Relaxed surfaces of PK3Sr2 (R-3m)

Miller indices refer to the conventional cell with roughly a = 4.5 Å, c = 57.8 Å. A slab's termination, or an adsorbate's site, needn't be the most stable one. Unless it was free, the lattice is the bulk crystal's, which may come from another functional.

A (0001) slab (3 K, 1 P and 2 Sr atoms), relaxed in r2SCAN with the first atom held:
6
Lattice="4.5401 0 0 -2.2701 3.9318 0 0 0 30.7178" pbc="T T F"
K 0 2.621 14.865
Sr 0 0 7.863
P 0 2.621 9.327
Sr 2.27 1.311 10.938
K 0 0 18.817
K 2.27 1.311 22.694

A (0001) slab (3 K, 1 P and 2 Sr atoms), relaxed in r2SCAN with the first 2 atoms held:
6
Lattice="4.5401 0 0 -2.2701 3.9318 0 0 0 30.6968" pbc="T T F"
Sr 0 2.621 15.832
P 2.27 1.311 17.367
K 0 0 7.933
K 2.27 1.311 11.871
Sr 0 0 18.896
K 2.27 1.311 22.752
